Relaxed crystal structures

UAs2 (Pnma), relaxed in r2SCAN:
{"group": "Pnma", "cell": {"a": 7.136, "b": 3.899, "c": 9.559}, "sites": [["U", "4c", 0.1956, 0.25, 0.1443], ["As", "4c", 0.1085, 0.25, 0.8314], ["As", "4c", 0.1028, 0.25, 0.4522]]}

UNiBe (Pnma), relaxed in r2SCAN:
{"group": "Pnma", "cell": {"a": 6.226, "b": 4.084, "c": 7.09}, "sites": [["U", "4c", 0.0118, 0.25, 0.7179], ["Be", "4c", 0.1864, 0.25, 0.0795], ["Ni", "4c", 0.7747, 0.25, 0.0889]]}

ThNiBe (Pnma), relaxed in r2SCAN:
{"group": "Pnma", "cell": {"a": 7.034, "b": 4.358, "c": 6.534}, "sites": [["Th", "4c", -0.0246, 0.25, 0.682], ["Ni", "4c", 0.1503, 0.25, 0.0787], ["Be", "4c", 0.8202, 0.25, 0.1057]]}

URuSi (Pnma), relaxed in r2SCAN:
{"group": "Pnma", "cell": {"a": 7.235, "b": 4.319, "c": 6.786}, "sites": [["U", "4c", -0.0207, 0.25, 0.669], ["Ru", "4c", 0.1379, 0.25, 0.0681], ["Si", "4c", 0.8025, 0.25, 0.1116]]}

URuB (Pnma), relaxed in r2SCAN:
{"group": "Pnma", "cell": {"a": 6.832, "b": 3.638, "c": 6.763}, "sites": [["U", "4c", 0.0106, 0.25, 0.648], ["Ru", "4c", 0.1351, 0.25, 0.0732], ["B", "4c", 0.8032, 0.25, 0.1181]]}

UBeSi (P63/mmc), no spin, relaxed in r2SCAN:
{"group": "P6_3/mmc", "cell": {"a": 3.746, "c": 8.056}, "sites": [["U", "2a", 0, 0, 0], ["Be", "2c", "1/3", "2/3", 0.25], ["Si", "2d", "1/3", "2/3", 0.75]]}

USiB (Pnma), relaxed in r2SCAN:
{"group": "Pnma", "cell": {"a": 4.185, "b": 3.441, "c": 12.452}, "sites": [["U", "4c", 0.4968, 0.25, 0.8908], ["B", "4c", -0.0008, 0.25, 0.033], ["Si", "4c", 0.0108, 0.25, 0.2024]]}

USiB (P63/mmc), no spin, relaxed in r2SCAN:
{"group": "P6_3/mmc", "cell": {"a": 3.476, "c": 8.248}, "sites": [["U", "2a", 0, 0, 0], ["Si", "2c", "1/3", "2/3", 0.25], ["B", "2d", "1/3", "2/3", 0.75]]}

USiB (Imma), no spin, relaxed in r2SCAN:
{"group": "Imma", "cell": {"a": 3.068, "b": 4.21, "c": 12.717}, "sites": [["U", "4e", 0, 0.25, 0.1481], ["Si", "4e", 0, 0.25, 0.5507], ["B", "4e", 0, 0.25, 0.7188]]}

USiB (P63/mmc), relaxed in r2SCAN:
{"group": "P6_3/mmc", "cell": {"a": 3.527, "c": 8.512}, "sites": [["U", "2a", 0, 0, 0], ["Si", "2c", "1/3", "2/3", 0.25], ["B", "2d", "1/3", "2/3", 0.75]]}

UFeSi (Pnma), relaxed in r2SCAN:
{"group": "Pnma", "cell": {"a": 12.059, "b": 3.96, "c": 3.93}, "sites": [["U", "4c", 0.0766, 0.25, 0.1004], ["Fe", "4c", 0.249, 0.25, 0.5811], ["Si", "4c", 0.3496, 0.25, 0.0883]]}

UNiSi (Pnma), relaxed in r2SCAN:
{"group": "Pnma", "cell": {"a": 13.279, "b": 3.722, "c": 3.762}, "sites": [["U", "4c", 0.0573, 0.25, 0.1241], ["Ni", "4c", 0.2507, 0.25, 0.6271], ["Si", "4c", 0.3512, 0.25, 0.1265]]}

URuB (Pnma), relaxed in r2SCAN:
{"group": "Pnma", "cell": {"a": 10.915, "b": 3.937, "c": 4.096}, "sites": [["U", "4c", 0.0452, 0.25, 0.1758], ["Ru", "4c", 0.25, 0.25, 0.5356], ["B", "4c", 0.3248, 0.25, 0.0373]]}

URuB (Pnma), no spin, relaxed in r2SCAN:
{"group": "Pnma", "cell": {"a": 11.041, "b": 3.88, "c": 4.074}, "sites": [["U", "4c", 0.0498, 0.25, 0.1566], ["Ru", "4c", 0.2521, 0.25, 0.5306], ["B", "4c", 0.3288, 0.25, 0.0399]]}
